Relaxed crystal structures

NbS2 (R3m), relaxed in vdW-DF-cx:
{"group": "R3m", "cell": {"a": 3.306, "c": 17.954}, "sites": [["Nb", "3a", 0, 0, 0], ["S", "3a", 0, 0, 0.2462], ["S", "3a", 0, 0, 0.421]]}

HfSeS (R3m), relaxed in vdW-DF-cx:
{"group": "R3m", "cell": {"a": 3.659, "c": 18.448}, "sites": [["Hf", "3a", 0, 0, 0], ["S", "3a", 0, 0, 0.2574], ["Se", "3a", 0, 0, 0.7551]]}

Ba2As (R-3m), relaxed in vdW-DF-cx:
{"group": "R-3m", "cell": {"a": 4.664, "c": 23.921}, "sites": [["As", "3a", 0, 0, 0], ["Ba", "6c", 0, 0, 0.2602]]}

BaSrAs (R3m), relaxed in vdW-DF-cx:
{"group": "R3m", "cell": {"a": 4.626, "c": 21.846}, "sites": [["As", "3a", 0, 0, 0], ["Ba", "3a", 0, 0, 0.2528], ["Sr", "3a", 0, 0, 0.737]]}

NbSe2 (R3m), relaxed in vdW-DF-cx:
{"group": "R3m", "cell": {"a": 3.428, "c": 18.849}, "sites": [["Nb", "3a", 0, 0, 0], ["Se", "3a", 0, 0, 0.2443], ["Se", "3a", 0, 0, 0.4229]]}

SnSeS (R3m), relaxed in vdW-DF-cx:
{"group": "R3m", "cell": {"a": 3.744, "c": 18.366}, "sites": [["Sn", "3a", 0, 0, 0], ["S", "3a", 0, 0, 0.2536], ["Se", "3a", 0, 0, 0.7544]]}

Cs2Hg (R-3m), relaxed in vdW-DF-cx:
{"group": "R-3m", "cell": {"a": 5.327, "c": 25.062}, "sites": [["Hg", "3a", 0, 0, 0], ["Cs", "6c", 0, 0, 0.2475]]}

MgHg2 (R3m), relaxed in vdW-DF-cx:
{"group": "R3m", "cell": {"a": 3.369, "c": 20.203}, "sites": [["Mg", "3a", 0, 0, 0], ["Hg", "3a", 0, 0, 0.2254], ["Hg", "3a", 0, 0, 0.4412]]}

Hg2Cd (R3m), relaxed in vdW-DF-cx:
{"group": "R3m", "cell": {"a": 3.373, "c": 20.884}, "sites": [["Cd", "3a", 0, 0, 0], ["Hg", "3a", 0, 0, 0.2231], ["Hg", "3a", 0, 0, 0.4433]]}

CsRbHg (R3m), relaxed in vdW-DF-cx:
{"group": "R3m", "cell": {"a": 5.229, "c": 24.245}, "sites": [["Hg", "3a", 0, 0, 0], ["Cs", "3a", 0, 0, 0.2434], ["Rb", "3a", 0, 0, 0.7505]]}

CsRbHg (R3m), relaxed in r2SCAN:
{"group": "R3m", "cell": {"a": 5.347, "c": 24.898}, "sites": [["Hg", "3a", 0, 0, 0], ["Cs", "3a", 0, 0, 0.2453], ["Rb", "3a", 0, 0, 0.7472]]}

Ba2Cu (R3m), relaxed in vdW-DF-cx:
{"group": "R3m", "cell": {"a": 4.322, "c": 23.484}, "sites": [["Cu", "3a", 0, 0, 0], ["Ba", "3a", 0, 0, 0.2485], ["Ba", "3a", 0, 0, 0.4181]]}

Tl2S (R3m), relaxed in vdW-DF-cx:
{"group": "R3m", "cell": {"a": 3.97, "c": 19.748}, "sites": [["S", "3a", 0, 0, 0], ["Tl", "3a", 0, 0, 0.2426], ["Tl", "3a", 0, 0, 0.423]]}

CsRbS (F-43m), relaxed in vdW-DF-cx:
{"group": "F-43m", "cell": {"a": 7.887}, "sites": [["Cs", "4a", 0, 0, 0], ["Rb", "4b", 0.5, 0.5, 0.5], ["S", "4c", 0.25, 0.25, 0.25]]}
